Relaxed structures: C2/c Cu6Sn5(001) on Fd-3m Si(100)

3 cells of Cu6Sn5(001) on 8 of Si(100), with [100] along [010]; the film is strained by +0.1% and −0.8% in the plane and +0.4% along its normal. The learned potential PET-MAD placed the film on the substrate, for up to three pairs of terminations. DFT then relaxed up to 6 Å on each side of the interface, with the rest of the substrate held and the rest of the film rigid, and the same atoms of each slab alone.

The interface (54 Cu, 16 H, 136 Si and 45 Sn atoms), relaxed in r2SCAN+rVV10:
251
Lattice="-7.6806 7.6806 0 -3.8403 -11.5209 0 0 0 51.2" pbc="T T F"
H -5.758 -6.021 6.744
H -9.598 -2.181 6.744
H -5.758 -2.181 6.744
H -1.917 -2.181 6.744
H -9.598 1.66 6.744
H -5.758 1.66 6.744
H -1.917 1.659 6.744
H -5.758 5.5 6.744
H -5.766 -7.83 7.894
H -9.606 -3.99 7.894
H -5.766 -3.99 7.894
H -1.926 -3.99 7.894
H -9.606 -0.15 7.894
H -5.766 -0.15 7.894
H -1.926 -0.15 7.894
H -5.766 3.691 7.894
Si -5.761 -9.298 8.117
Si -9.601 -5.457 8.117
Si -5.761 -5.457 8.117
Si -1.92 -5.457 8.117
Si -9.601 -1.617 8.117
Si -5.761 -1.617 8.117
Si -1.92 -1.617 8.117
Si -5.761 2.223 8.117
Si -3.842 -9.625 9.409
Si -7.682 -5.785 9.409
Si -3.842 -5.785 9.409
Si -7.682 -1.945 9.409
Si -3.842 -1.945 9.409
Si -7.682 1.895 9.409
Si -3.842 1.896 9.409
Si -7.682 5.736 9.409
Si -3.84 -7.703 10.765
Si -7.68 -3.863 10.765
Si -3.84 -3.863 10.765
Si -7.68 -0.022 10.765
Si -3.84 -0.022 10.765
Si -7.68 3.818 10.765
Si -3.84 3.818 10.765
Si -7.68 7.658 10.765
Si -5.761 -7.679 12.121
Si -9.601 -3.838 12.121
Si -5.761 -3.838 12.121
Si -1.921 -3.838 12.121
Si -9.601 0.002 12.121
Si -5.761 0.002 12.121
Si -1.92 0.002 12.121
Si -5.761 3.842 12.121
Si -5.76 -5.76 13.476
Si -1.92 -5.76 13.476
Si -9.601 -1.92 13.476
Si -5.76 -1.92 13.476
Si -1.92 -1.92 13.476
Si -5.76 1.92 13.476
Si -1.92 1.92 13.476
Si -5.76 5.76 13.476
Si -3.84 -9.601 14.833
Si -7.681 -5.76 14.833
Si -3.84 -5.76 14.833
Si -7.681 -1.92 14.833
Si -3.84 -1.92 14.833
Si -7.681 1.92 14.833
Si -3.84 1.92 14.833
Si -7.681 5.76 14.833
Si -3.84 -7.681 16.191
Si -7.681 -3.84 16.191
Si -3.84 -3.84 16.191
Si -7.681 0 16.191
Si -3.84 0 16.191
Si 0 0 16.191
Si -7.681 3.84 16.191
Si -3.84 3.84 16.191
Si -5.76 -7.681 17.549
Si -9.601 -3.84 17.549
Si -5.76 -3.84 17.549
Si -1.92 -3.84 17.549
Si -9.601 0 17.549
Si -5.76 0 17.549
Si -1.92 0 17.549
Si -5.76 3.84 17.549
Si -5.76 -5.76 18.907
Si -1.92 -5.76 18.907
Si -9.601 -1.92 18.907
Si -5.76 -1.92 18.907
Si -1.92 -1.92 18.907
Si -5.76 1.92 18.907
Si -1.92 1.92 18.907
Si -5.76 5.76 18.907
Si -3.84 -9.601 20.264
Si -7.681 -5.76 20.264
Si -3.84 -5.76 20.264
Si -7.681 -1.92 20.264
Si -3.84 -1.92 20.264
Si -7.681 1.92 20.264
Si -3.84 1.92 20.264
Si -7.681 5.76 20.264
Si -3.84 -7.681 21.622
Si -7.681 -3.84 21.622
Si -3.84 -3.84 21.622
Si -7.681 0 21.622
Si -3.84 0 21.622
Si 0 0 21.622
Si -7.681 3.84 21.622
Si -3.84 3.84 21.622
Si -5.76 -7.681 22.98
Si -9.601 -3.84 22.98
Si -5.76 -3.84 22.98
Si -1.92 -3.84 22.98
Si -9.601 0 22.98
Si -5.76 0 22.98
Si -1.92 0 22.98
Si -5.76 3.84 22.98
Si -5.76 -5.76 24.338
Si -1.92 -5.76 24.338
Si -9.601 -1.92 24.338
Si -5.76 -1.92 24.338
Si -1.92 -1.92 24.338
Si -5.76 1.92 24.338
Si -1.92 1.92 24.338
Si -5.76 5.76 24.338
Si -7.675 1.809 25.649
Si -7.688 5.783 25.624
Si -3.847 -9.559 25.683
Si -3.852 -5.676 25.68
Si -7.679 -2.015 25.686
Si -3.836 -1.851 25.728
Si -7.671 -5.789 25.762
Si -3.832 1.942 25.752
Si -7.627 3.799 26.821
Si -3.895 -7.591 26.994
Si -7.679 -0.128 27.03
Si -0.052 0.009 26.989
Si -3.873 -3.765 27.074
Si -7.658 -7.694 27.194
Si -7.674 -3.872 27.151
Si -3.845 0.052 27.169
Si -1.811 -3.858 28.178
Si -9.654 -0.084 28.294
Si -9.7 -3.993 28.383
Si -5.884 3.782 28.371
Si -5.74 -3.739 28.537
Si -5.824 0.016 28.496
Si -1.866 0.071 28.497
Si -5.677 -7.575 28.555
Si -10.34 -2.008 29.541
Si -1.222 -1.986 29.466
Si -9.126 1.863 29.458
Si -6.658 1.952 29.652
Si -6.529 5.578 29.731
Si -5.112 -9.511 29.832
Si -5.427 -5.61 29.905
Si -5.832 -1.818 30.015
Cu -9.614 -4.048 30.842
Cu -5 0.604 30.819
Cu -3.289 -5.679 30.935
Sn -3.851 3.123 31.099
Sn -8.271 -1.771 31.175
Sn -2.38 -3.125 31.449
Cu -3.776 -10.233 31.665
Cu -4.861 -3.941 31.733
Sn -7.334 -4.901 31.851
Cu -4.431 -1.531 31.925
Cu -6.308 2.469 31.919
Cu -5.612 5.016 31.929
Cu -2.845 -7.911 32.19
Sn -2.545 0.336 32.208
Cu -5.377 -8.613 32.428
Sn -8.762 1.729 32.35
Cu -7.84 4.205 32.847
Cu -6.516 -2.484 32.911
Sn -7.186 6.814 33.106
Sn -4.596 -6.177 33.25
Sn -5.869 0.252 33.353
Cu -7.133 -7.059 33.476
Cu -8.377 -0.719 33.577
Cu -1.952 -1.869 33.687
Sn -3.256 -9.358 34.294
Sn -5.691 3.468 34.304
Sn -4.398 -2.913 34.376
Cu -8.773 -5.496 34.521
Cu -2.325 -6.808 34.713
Cu -3.612 -0.35 34.732
Sn -2.715 2.197 34.822
Sn -1.502 -4.158 34.998
Sn -7.929 -2.949 34.981
Cu -10.36 -3.909 35.644
Cu -3.975 -5.183 35.692
Cu -5.215 1.255 35.739
Sn -6.473 -6.187 35.984
Sn -7.7 0.207 36.008
Sn -1.287 -1.041 36.059
Cu -4.445 -10.03 36.614
Cu -5.725 -3.63 36.614
Cu -7.005 2.771 36.614
Sn -3.606 -7.526 37.066
Cu -8.155 -4.403 37.065
Sn -4.886 -1.126 37.066
Cu -3.035 0.717 37.065
Cu -9.435 1.997 37.065
Sn -6.166 5.275 37.066
Cu -6.099 -8.373 37.526
Cu -7.379 -1.973 37.526
Cu -8.659 4.428 37.526
Sn -3.538 -3.965 38.121
Sn -9.938 -2.685 38.121
Sn -4.818 2.435 38.121
Cu -7.662 -6.596 38.449
Cu -2.542 -1.475 38.449
Cu -8.943 -0.195 38.449
Sn -6.676 -4.098 39.22
Sn -1.556 1.023 39.22
Sn -7.956 2.303 39.22
Cu -2.849 -6.256 39.505
Cu -9.25 -4.976 39.505
Cu -4.129 0.144 39.505
Sn -5.438 -7.096 39.761
Sn -6.718 -0.696 39.761
Sn -7.998 5.705 39.761
Cu -4.454 -4.656 40.568
Cu -10.854 -3.376 40.568
Cu -5.734 1.744 40.568
Sn -3.443 -2.185 40.872
Sn -9.844 -0.905 40.872
Sn -4.723 4.215 40.872
Cu -4.685 -9.238 41.457
Cu -5.965 -2.838 41.457
Cu -7.245 3.563 41.457
Cu -3.945 -6.818 41.864
Sn -2.035 -4.987 41.905
Sn -8.435 -3.706 41.905
Cu -5.225 -0.418 41.864
Sn -3.315 1.414 41.905
Cu -6.505 5.983 41.864
Cu -6.339 -7.567 42.307
Cu -1.219 -2.447 42.307
Cu -7.619 -1.167 42.307
Sn -5.68 -4.964 43.124
Sn -0.56 0.157 43.124
Sn -6.96 1.437 43.124
Cu -8.142 -6.105 43.244
Cu -3.021 -0.985 43.244
Cu -9.422 0.295 43.244
Sn -4.301 -8.284 44.139
Cu -3.37 -5.704 44.059
Cu -9.77 -4.424 44.059
Sn -5.582 -1.884 44.139
Cu -4.65 0.696 44.059
Sn -6.862 4.517 44.139
Sn -2.559 -3.265 44.524
Sn -8.96 -1.985 44.524
Sn -3.84 3.135 44.524

The strained slab of C2/c Cu6Sn5(001) alone (54 Cu and 45 Sn atoms), relaxed in r2SCAN+rVV10:
99
Lattice="-7.6806 7.6806 0 -3.8403 -11.5209 0 0 0 26.88" pbc="T T F"
Sn -2.422 -3.101 6.723
Sn -8.823 -1.821 6.723
Sn -3.703 3.3 6.723
Cu -3.258 -5.565 6.785
Cu -9.658 -4.285 6.785
Cu -4.538 0.836 6.784
Cu -3.592 -10.24 7.503
Cu -4.872 -3.839 7.503
Cu -6.152 2.561 7.503
Sn -7.331 -4.765 7.749
Cu -2.885 -7.838 7.83
Cu -4.165 -1.438 7.83
Sn -2.212 0.356 7.75
Sn -8.612 1.636 7.75
Cu -5.446 4.963 7.831
Cu -5.328 -8.623 8.22
Cu -6.608 -2.223 8.22
Cu -7.888 4.178 8.221
Sn -4.65 -6.133 8.852
Sn -5.93 0.267 8.852
Sn -7.211 6.668 8.852
Cu -7.115 -7.101 9.228
Cu -1.995 -1.98 9.227
Cu -8.395 -0.7 9.228
Sn -3.155 -9.324 9.983
Sn -4.435 -2.924 9.983
Sn -5.715 3.477 9.983
Cu -2.307 -6.759 10.254
Cu -8.708 -5.479 10.254
Cu -3.587 -0.359 10.254
Sn -1.445 -4.244 10.471
Sn -7.846 -2.964 10.471
Sn -2.725 2.157 10.471
Cu -3.955 -5.174 11.284
Cu -10.355 -3.894 11.284
Cu -5.235 1.226 11.284
Sn -6.438 -6.191 11.639
Sn -1.317 -1.07 11.639
Sn -7.718 0.21 11.639
Cu -4.461 -10.029 12.212
Cu -5.741 -3.628 12.212
Cu -7.021 2.772 12.212
Sn -3.622 -7.525 12.665
Cu -8.171 -4.401 12.663
Sn -4.902 -1.124 12.665
Cu -3.051 0.719 12.663
Cu -9.451 1.999 12.663
Sn -6.182 5.276 12.665
Cu -6.115 -8.371 13.124
Cu -7.395 -1.971 13.124
Cu -8.675 4.43 13.124
Sn -3.554 -3.964 13.72
Sn -9.955 -2.684 13.72
Sn -4.835 2.437 13.72
Cu -7.679 -6.594 14.047
Cu -2.558 -1.474 14.047
Cu -8.959 -0.193 14.047
Sn -6.692 -4.096 14.818
Sn -1.572 1.025 14.818
Sn -7.973 2.305 14.818
Cu -2.866 -6.254 15.103
Cu -9.266 -4.974 15.103
Cu -4.146 0.146 15.103
Sn -5.455 -7.094 15.36
Sn -6.735 -0.694 15.36
Sn -8.015 5.707 15.36
Cu -4.47 -4.654 16.166
Cu -10.871 -3.374 16.166
Cu -5.75 1.746 16.166
Sn -3.46 -2.183 16.471
Sn -9.86 -0.903 16.471
Sn -4.74 4.217 16.471
Cu -4.702 -9.236 17.055
Cu -5.982 -2.836 17.055
Cu -7.262 3.565 17.055
Cu -3.962 -6.816 17.462
Sn -2.051 -4.985 17.503
Sn -8.452 -3.705 17.503
Cu -5.242 -0.416 17.462
Sn -3.331 1.416 17.503
Cu -6.522 5.985 17.462
Cu -6.356 -7.566 17.905
Cu -1.235 -2.445 17.905
Cu -7.636 -1.165 17.905
Sn -5.696 -4.962 18.723
Sn -0.576 0.158 18.723
Sn -6.977 1.438 18.723
Cu -8.158 -6.103 18.843
Cu -3.038 -0.983 18.843
Cu -9.438 0.297 18.843
Sn -4.318 -8.282 19.737
Cu -3.386 -5.702 19.658
Cu -9.787 -4.422 19.658
Sn -5.598 -1.882 19.737
Cu -4.666 0.698 19.658
Sn -6.878 4.519 19.737
Sn -2.576 -3.263 20.122
Sn -8.976 -1.983 20.122
Sn -3.856 3.137 20.122

The interface (54 Cu, 16 H, 136 Si and 45 Sn atoms), relaxed in r2SCAN+rVV10:
251
Lattice="-7.6806 7.6806 0 -3.8403 -11.5209 0 0 0 51.2" pbc="T T F"
H -5.758 -6.021 6.659
H -9.598 -2.181 6.659
H -5.758 -2.181 6.659
H -1.917 -2.181 6.659
H -9.598 1.66 6.659
H -5.758 1.66 6.659
H -1.917 1.659 6.659
H -5.758 5.5 6.659
H -5.766 -7.83 7.809
H -9.606 -3.99 7.809
H -5.766 -3.99 7.809
H -1.926 -3.99 7.809
H -9.606 -0.15 7.809
H -5.766 -0.15 7.809
H -1.926 -0.15 7.809
H -5.766 3.691 7.809
Si -5.761 -9.298 8.033
Si -9.601 -5.457 8.033
Si -5.761 -5.457 8.033
Si -1.92 -5.457 8.033
Si -9.601 -1.617 8.033
Si -5.761 -1.617 8.033
Si -1.92 -1.617 8.033
Si -5.761 2.223 8.033
Si -3.842 -9.625 9.324
Si -7.682 -5.785 9.324
Si -3.842 -5.785 9.324
Si -7.682 -1.945 9.324
Si -3.842 -1.945 9.324
Si -7.682 1.895 9.324
Si -3.842 1.896 9.324
Si -7.682 5.736 9.324
Si -3.84 -7.703 10.68
Si -7.68 -3.863 10.68
Si -3.84 -3.863 10.68
Si -7.68 -0.022 10.68
Si -3.84 -0.022 10.68
Si -7.68 3.818 10.68
Si -3.84 3.818 10.68
Si -7.68 7.658 10.68
Si -5.761 -7.679 12.036
Si -9.601 -3.838 12.036
Si -5.761 -3.838 12.036
Si -1.921 -3.838 12.036
Si -9.601 0.002 12.036
Si -5.761 0.002 12.036
Si -1.92 0.002 12.036
Si -5.761 3.842 12.036
Si -5.76 -5.76 13.391
Si -1.92 -5.76 13.391
Si -9.601 -1.92 13.391
Si -5.76 -1.92 13.391
Si -1.92 -1.92 13.391
Si -5.76 1.92 13.391
Si -1.92 1.92 13.391
Si -5.76 5.76 13.391
Si -3.84 -9.601 14.749
Si -7.681 -5.76 14.749
Si -3.84 -5.76 14.749
Si -7.681 -1.92 14.749
Si -3.84 -1.92 14.749
Si -7.681 1.92 14.749
Si -3.84 1.92 14.749
Si -7.681 5.76 14.749
Si -3.84 -7.681 16.107
Si -7.681 -3.84 16.107
Si -3.84 -3.84 16.107
Si -7.681 0 16.107
Si -3.84 0 16.107
Si 0 0 16.107
Si -7.681 3.84 16.107
Si -3.84 3.84 16.107
Si -5.76 -7.681 17.464
Si -9.601 -3.84 17.464
Si -5.76 -3.84 17.464
Si -1.92 -3.84 17.464
Si -9.601 0 17.464
Si -5.76 0 17.464
Si -1.92 0 17.464
Si -5.76 3.84 17.464
Si -5.76 -5.76 18.822
Si -1.92 -5.76 18.822
Si -9.601 -1.92 18.822
Si -5.76 -1.92 18.822
Si -1.92 -1.92 18.822
Si -5.76 1.92 18.822
Si -1.92 1.92 18.822
Si -5.76 5.76 18.822
Si -3.84 -9.601 20.18
Si -7.681 -5.76 20.18
Si -3.84 -5.76 20.18
Si -7.681 -1.92 20.18
Si -3.84 -1.92 20.18
Si -7.681 1.92 20.18
Si -3.84 1.92 20.18
Si -7.681 5.76 20.18
Si -3.84 -7.681 21.538
Si -7.681 -3.84 21.538
Si -3.84 -3.84 21.538
Si -7.681 0 21.538
Si -3.84 0 21.538
Si 0 0 21.538
Si -7.681 3.84 21.538
Si -3.84 3.84 21.538
Si -5.76 -7.681 22.895
Si -9.601 -3.84 22.895
Si -5.76 -3.84 22.895
Si -1.92 -3.84 22.895
Si -9.601 0 22.895
Si -5.76 0 22.895
Si -1.92 0 22.895
Si -5.76 3.84 22.895
Si -5.76 -5.76 24.253
Si -1.92 -5.76 24.253
Si -9.601 -1.92 24.253
Si -5.76 -1.92 24.253
Si -1.92 -1.92 24.253
Si -5.76 1.92 24.253
Si -1.92 1.92 24.253
Si -5.76 5.76 24.253
Si -3.844 1.94 25.544
Si -3.838 -5.861 25.589
Si -7.689 -5.718 25.581
Si -3.828 -2.026 25.59
Si -7.695 -1.85 25.596
Si -7.673 1.991 25.635
Si -3.834 -9.649 25.673
Si -7.681 5.79 25.673
Si -3.761 -0.027 26.776
Si -7.743 -3.776 26.908
Si -3.912 3.863 26.885
Si -3.845 -7.725 27.03
Si -3.833 -3.998 26.958
Si -7.726 0.073 26.967
Si -7.685 3.892 27.075
Si -7.67 7.667 27.139
Si -5.67 0.016 28.07
Si -5.822 -3.965 28.201
Si -5.87 -7.798 28.253
Si -1.965 -3.906 28.414
Si -2.034 -0.041 28.381
Si -9.601 0.097 28.408
Si -5.71 3.949 28.409
Si -9.511 -3.782 28.479
Si -5.247 -1.977 29.255
Si -5.128 1.881 29.38
Si -6.501 -5.867 29.497
Si -2.805 -1.935 29.566
Si -2.763 1.837 29.606
Si -9.22 -1.79 29.742
Si -8.958 -5.679 29.848
Si -1.955 -5.792 30.033
Cu -1.208 -3.528 30.644
Cu -5.638 -7.882 30.686
Cu -7.1 -1.742 30.715
Sn -4.411 -5.519 31.089
Sn -7.719 6.959 31.147
Cu -8.692 0.037 31.411
Sn -6.183 0.683 31.431
Sn -3.486 -8.993 31.58
Cu -7.548 -6.623 31.606
Cu -2.428 -1.686 31.836
Sn -6.459 3.855 31.847
Sn -4.972 -2.489 31.956
Cu -9.245 -5.128 32.382
Cu -2.63 -6.411 32.724
Cu -3.996 0.025 32.741
Sn -2.984 2.5 32.752
Sn -8.089 -2.736 32.899
Sn -1.703 -3.935 33.153
Cu -10.664 -3.301 33.414
Cu -4.295 -4.665 33.567
Cu -5.497 1.834 33.662
Cu -9.851 -0.915 33.888
Cu -4.782 4.248 33.909
Sn -6.8 -5.425 33.981
Sn -1.612 -0.302 33.96
Cu -3.5 -2.145 34.107
Sn -8.017 0.985 34.058
Cu -4.654 -9.336 34.343
Cu -5.906 -2.965 34.525
Cu -7.156 3.504 34.541
Sn -6.467 6.063 34.946
Sn -3.963 -6.861 35.056
Sn -5.265 -0.391 35.106
Cu -6.438 -7.785 35.317
Cu -7.739 -1.394 35.337
Cu -1.264 -2.606 35.418
Sn -10.216 -2.37 36.09
Sn -5.036 2.767 36.144
Sn -3.784 -3.686 36.15
Cu -8.049 -6.191 36.417
Cu -2.929 -1.07 36.417
Cu -9.329 0.21 36.417
Sn -7.167 -3.602 36.706
Sn -2.047 1.519 36.706
Sn -8.448 2.799 36.706
Cu -3.272 -5.89 37.475
Cu -9.672 -4.61 37.475
Cu -4.552 0.511 37.475
Sn -5.759 -6.894 37.805
Sn -0.638 -1.774 37.805
Sn -7.039 -0.493 37.805
Cu -3.762 -10.729 38.401
Cu -5.043 -4.329 38.401
Cu -6.323 2.072 38.401
Sn -2.924 -8.225 38.854
Cu -7.473 -5.102 38.852
Sn -4.204 -1.825 38.854
Cu -2.352 0.019 38.852
Cu -8.753 1.299 38.852
Sn -5.484 4.576 38.854
Cu -5.417 -9.072 39.313
Cu -6.697 -2.671 39.313
Cu -7.977 3.729 39.313
Sn -2.85 -4.619 39.901
Sn -9.25 -3.339 39.901
Sn -4.13 1.781 39.901
Cu -6.982 -7.303 40.253
Cu -1.862 -2.183 40.253
Cu -8.262 -0.903 40.253
Sn -6.013 -4.806 41.042
Sn -0.892 0.315 41.042
Sn -7.293 1.595 41.042
Cu -8.539 -5.648 41.251
Cu -3.418 -0.528 41.251
Cu -9.819 0.753 41.251
Sn -4.704 -7.779 41.486
Sn -5.984 -1.379 41.486
Sn -7.265 5.022 41.486
Cu -3.731 -5.305 42.278
Cu -10.132 -4.025 42.278
Cu -5.011 1.095 42.278
Sn -2.724 -2.772 42.821
Sn -9.124 -1.492 42.821
Sn -4.004 3.628 42.821
Cu -3.952 -9.955 43.251
Cu -5.232 -3.554 43.251
Cu -6.512 2.846 43.251
Cu -3.259 -7.483 43.618
Cu -4.539 -1.082 43.618
Cu -5.819 5.318 43.618
Sn -7.823 -4.368 43.717
Sn -2.703 0.752 43.717
Sn -9.104 2.032 43.717
Cu -5.597 -8.328 43.956
Cu -6.877 -1.927 43.956
Cu -8.157 4.473 43.956
Sn -5.156 -5.866 44.581
Sn -6.436 0.534 44.581
Sn -7.716 6.935 44.581

The strained slab of C2/c Cu6Sn5(001) alone (54 Cu and 45 Sn atoms), relaxed in r2SCAN+rVV10:
99
Lattice="-7.6806 7.6806 0 -3.8403 -11.5209 0 0 0 26.88" pbc="T T F"
Cu -5.643 -8.036 6.629
Cu -6.922 -1.631 6.63
Cu -8.214 4.76 6.622
Sn -4.991 -5.602 6.926
Sn -6.272 0.803 6.925
Sn -7.549 7.192 6.927
Sn -3.41 -8.995 7.283
Sn -4.69 -2.593 7.281
Sn -5.975 3.816 7.283
Cu -7.431 -6.682 7.462
Cu -2.311 -1.56 7.463
Cu -8.712 -0.279 7.462
Cu -2.825 -6.438 8.325
Cu -9.22 -5.155 8.328
Cu -4.106 -0.037 8.325
Sn -1.732 -4.014 8.571
Sn -8.13 -2.731 8.571
Sn -3.013 2.387 8.569
Cu -4.264 -4.593 9.286
Cu -10.663 -3.313 9.285
Cu -5.544 1.808 9.285
Sn -6.763 -5.408 9.63
Sn -1.643 -0.288 9.629
Sn -8.044 0.992 9.63
Cu -3.515 -2.174 9.682
Cu -9.915 -0.894 9.682
Cu -4.795 4.226 9.682
Cu -4.634 -9.316 10.088
Cu -5.913 -2.915 10.091
Cu -7.194 3.486 10.089
Sn -3.981 -6.807 10.721
Sn -5.261 -0.406 10.721
Sn -6.541 5.995 10.721
Cu -6.461 -7.788 10.999
Cu -1.34 -2.667 11
Cu -7.74 -1.387 11
Sn -3.795 -3.666 11.815
Sn -10.196 -2.387 11.815
Sn -5.076 2.734 11.815
Cu -8.059 -6.197 12.075
Cu -2.938 -1.077 12.075
Cu -9.339 0.203 12.075
Sn -7.177 -3.608 12.364
Sn -2.057 1.512 12.364
Sn -8.457 2.792 12.364
Cu -3.281 -5.897 13.133
Cu -9.682 -4.617 13.133
Cu -4.561 0.504 13.133
Sn -5.768 -6.901 13.464
Sn -0.648 -1.78 13.464
Sn -7.048 -0.5 13.464
Cu -3.772 -10.736 14.06
Cu -5.052 -4.335 14.06
Cu -6.332 2.065 14.06
Sn -2.933 -8.232 14.512
Cu -7.482 -5.108 14.51
Sn -4.213 -1.831 14.512
Cu -2.362 0.012 14.51
Cu -8.762 1.292 14.51
Sn -5.493 4.569 14.512
Cu -5.426 -9.078 14.972
Cu -6.706 -2.678 14.972
Cu -7.986 3.722 14.972
Sn -2.859 -4.626 15.559
Sn -9.26 -3.346 15.559
Sn -4.139 1.775 15.559
Cu -6.991 -7.31 15.911
Cu -1.871 -2.19 15.911
Cu -8.271 -0.91 15.911
Sn -6.022 -4.813 16.7
Sn -0.902 0.308 16.7
Sn -7.302 1.588 16.7
Cu -8.548 -5.655 16.91
Cu -3.428 -0.534 16.91
Cu -9.828 0.746 16.91
Sn -4.714 -7.786 17.145
Sn -5.994 -1.386 17.145
Sn -7.274 5.015 17.145
Cu -3.74 -5.312 17.936
Cu -10.141 -4.032 17.936
Cu -5.021 1.089 17.936
Sn -2.733 -2.779 18.479
Sn -9.134 -1.499 18.479
Sn -4.013 3.621 18.479
Cu -3.962 -9.961 18.909
Cu -5.242 -3.561 18.909
Cu -6.522 2.84 18.909
Cu -3.268 -7.489 19.277
Cu -4.548 -1.089 19.277
Cu -5.829 5.312 19.277
Sn -7.833 -4.375 19.375
Sn -2.712 0.745 19.375
Sn -9.113 2.026 19.375
Cu -5.606 -8.334 19.615
Cu -6.886 -1.934 19.615
Cu -8.166 4.467 19.615
Sn -5.165 -5.873 20.239
Sn -6.445 0.528 20.239
Sn -7.725 6.928 20.239
